Relaxed structures: V2RhC

Films of V2RhC with (11-20) faces were cut to different thicknesses. Each has the bulk's composition, and bare surfaces. Indices refer to the conventional cell of the ordered crystal (P63/mmc). The in-plane lattice was held at the bulk's, and all atoms relaxed.

The (11-20) surface of V2RhC (P63/mmc), 4.2 Å film, relaxed in r2SCAN:
24
Lattice="12.8913 0 0 0 4.9414 0 0 0 15.832" pbc="T T F"
C 0 2.471 6.455
C 6.446 2.471 6.455
Rh 9.668 0.561 6.613
Rh 3.223 4.381 6.613
V 1.276 1.013 6.756
V 5.169 1.013 6.756
V 7.722 3.929 6.756
V 11.615 3.929 6.756
C 0 0 7.916
C 6.446 0 7.916
V 7.525 1.598 7.916
V 11.812 1.598 7.916
Rh 3.223 1.997 7.916
Rh 9.668 2.945 7.916
V 1.08 3.344 7.916
V 5.366 3.344 7.916
V 1.276 1.013 9.076
V 5.169 1.013 9.076
V 7.722 3.929 9.076
V 11.615 3.929 9.076
Rh 9.668 0.561 9.219
Rh 3.223 4.381 9.219
C 0 2.471 9.377
C 6.446 2.471 9.377

The (11-20) surface of V2RhC (P63/mmc), 4.2 Å film, relaxed in PBEsol:
24
Lattice="12.8535 0 0 0 4.9053 0 0 0 15.832" pbc="T T F"
C 0 2.453 6.456
C 6.427 2.453 6.456
Rh 9.64 0.596 6.624
Rh 3.213 4.309 6.624
V 1.256 0.988 6.745
V 5.171 0.988 6.745
V 7.682 3.917 6.745
V 11.598 3.917 6.745
C 0 0 7.916
C 6.427 0 7.916
V 7.517 1.591 7.916
V 11.763 1.591 7.916
Rh 3.213 1.912 7.916
Rh 9.64 2.993 7.916
V 1.091 3.314 7.916
V 5.336 3.314 7.916
V 1.256 0.988 9.087
V 5.171 0.988 9.087
V 7.682 3.917 9.087
V 11.598 3.917 9.087
Rh 9.64 0.596 9.208
Rh 3.213 4.309 9.208
C 0 2.453 9.376
C 6.427 2.453 9.376

The (11-20) surface of V2RhC (P63/mmc), 5.7 Å film, relaxed in r2SCAN:
32
Lattice="12.8913 0 0 0 4.9414 0 0 0 17.248" pbc="T T F"
C 0 2.471 6.369
C 6.446 2.471 6.369
Rh 9.668 0.762 6.614
Rh 3.223 4.179 6.614
V 1.289 1.031 6.71
V 5.156 1.031 6.71
V 7.735 3.911 6.71
V 11.602 3.911 6.71
C 0 0 7.836
C 6.446 0 7.836
V 7.53 1.644 7.861
V 11.807 1.644 7.861
Rh 3.223 1.713 7.944
Rh 9.668 3.228 7.944
V 1.085 3.298 7.861
V 5.361 3.298 7.861
Rh 9.668 0.757 9.304
Rh 3.223 4.184 9.304
V 1.085 0.827 9.387
V 5.361 0.827 9.387
C 0 2.471 9.412
C 6.446 2.471 9.412
V 7.53 4.114 9.387
V 11.807 4.114 9.387
V 7.735 1.44 10.538
V 11.602 1.44 10.538
V 1.289 3.501 10.538
V 5.156 3.501 10.538
Rh 3.223 1.708 10.634
Rh 9.668 3.233 10.634
C 0 0 10.879
C 6.446 0 10.879

The (11-20) surface of V2RhC (P63/mmc), 5.7 Å film, relaxed in PBEsol:
32
Lattice="12.8535 0 0 0 4.9053 0 0 0 17.248" pbc="T T F"
C 0 2.453 6.39
C 6.427 2.453 6.39
Rh 9.64 0.768 6.641
Rh 3.213 4.137 6.641
V 1.274 1 6.703
V 5.152 1 6.703
V 7.701 3.905 6.703
V 11.579 3.905 6.703
C 0 0 7.849
C 6.427 0 7.849
V 7.509 1.634 7.876
V 11.771 1.634 7.876
Rh 3.213 1.682 7.943
Rh 9.64 3.224 7.943
V 1.083 3.271 7.876
V 5.344 3.271 7.876
Rh 9.64 0.771 9.305
Rh 3.213 4.134 9.305
V 1.083 0.819 9.372
V 5.344 0.819 9.372
C 0 2.453 9.399
C 6.427 2.453 9.399
V 7.509 4.086 9.372
V 11.771 4.086 9.372
V 7.701 1.452 10.545
V 11.579 1.452 10.545
V 1.274 3.453 10.545
V 5.152 3.453 10.545
Rh 3.213 1.685 10.607
Rh 9.64 3.22 10.607
C 0 0 10.858
C 6.427 0 10.858

The (11-20) surface of V2RhC (P63/mmc), 7.1 Å film, relaxed in r2SCAN:
40
Lattice="12.8913 0 0 0 4.9414 0 0 0 18.6641" pbc="T T F"
C 0 2.471 6.35
C 6.446 2.471 6.35
Rh 9.668 0.863 6.678
V 1.275 1.046 6.67
V 5.171 1.046 6.67
V 7.72 3.896 6.67
V 11.616 3.896 6.67
Rh 3.223 4.078 6.678
C 0 0 7.775
C 6.446 0 7.775
V 7.574 1.629 7.836
V 11.763 1.629 7.836
V 1.128 3.312 7.836
V 5.318 3.312 7.836
Rh 3.223 1.636 7.959
Rh 9.668 3.305 7.959
V 1.05 0.776 9.332
V 5.395 0.776 9.332
Rh 9.668 0.881 9.332
C 0 2.471 9.332
C 6.446 2.471 9.332
Rh 3.223 4.06 9.332
V 7.496 4.166 9.332
V 11.841 4.166 9.332
Rh 3.223 1.636 10.705
Rh 9.668 3.305 10.705
V 7.574 1.629 10.828
V 11.763 1.629 10.828
V 1.128 3.312 10.828
V 5.318 3.312 10.828
C 0 0 10.889
C 6.446 0 10.889
Rh 9.668 0.863 11.987
V 1.275 1.046 11.994
V 5.171 1.046 11.994
V 7.72 3.896 11.994
V 11.616 3.896 11.994
Rh 3.223 4.078 11.987
C 0 2.471 12.315
C 6.446 2.471 12.315

The (11-20) surface of V2RhC (P63/mmc), 7.1 Å film, relaxed in PBEsol:
40
Lattice="12.8535 0 0 0 4.9053 0 0 0 18.6641" pbc="T T F"
C 0 2.453 6.382
C 6.427 2.453 6.382
Rh 9.64 0.838 6.697
V 1.273 1.013 6.676
V 5.154 1.013 6.676
V 7.7 3.892 6.676
V 11.58 3.892 6.676
Rh 3.213 4.067 6.697
C 0 0 7.791
C 6.427 0 7.791
V 7.546 1.616 7.851
V 11.734 1.616 7.851
V 1.119 3.29 7.851
V 5.308 3.29 7.851
Rh 3.213 1.629 7.969
Rh 9.64 3.277 7.969
V 1.052 0.772 9.332
V 5.374 0.772 9.332
Rh 9.64 0.865 9.332
C 0 2.453 9.332
C 6.427 2.453 9.332
Rh 3.213 4.041 9.332
V 7.479 4.133 9.332
V 11.801 4.133 9.332
Rh 3.213 1.629 10.696
Rh 9.64 3.277 10.696
V 7.546 1.616 10.813
V 11.734 1.616 10.813
V 1.119 3.29 10.813
V 5.308 3.29 10.813
C 0 0 10.873
C 6.427 0 10.873
Rh 9.64 0.838 11.967
V 1.273 1.013 11.988
V 5.154 1.013 11.988
V 7.7 3.892 11.988
V 11.58 3.892 11.988
Rh 3.213 4.067 11.967
C 0 2.453 12.282
C 6.427 2.453 12.282
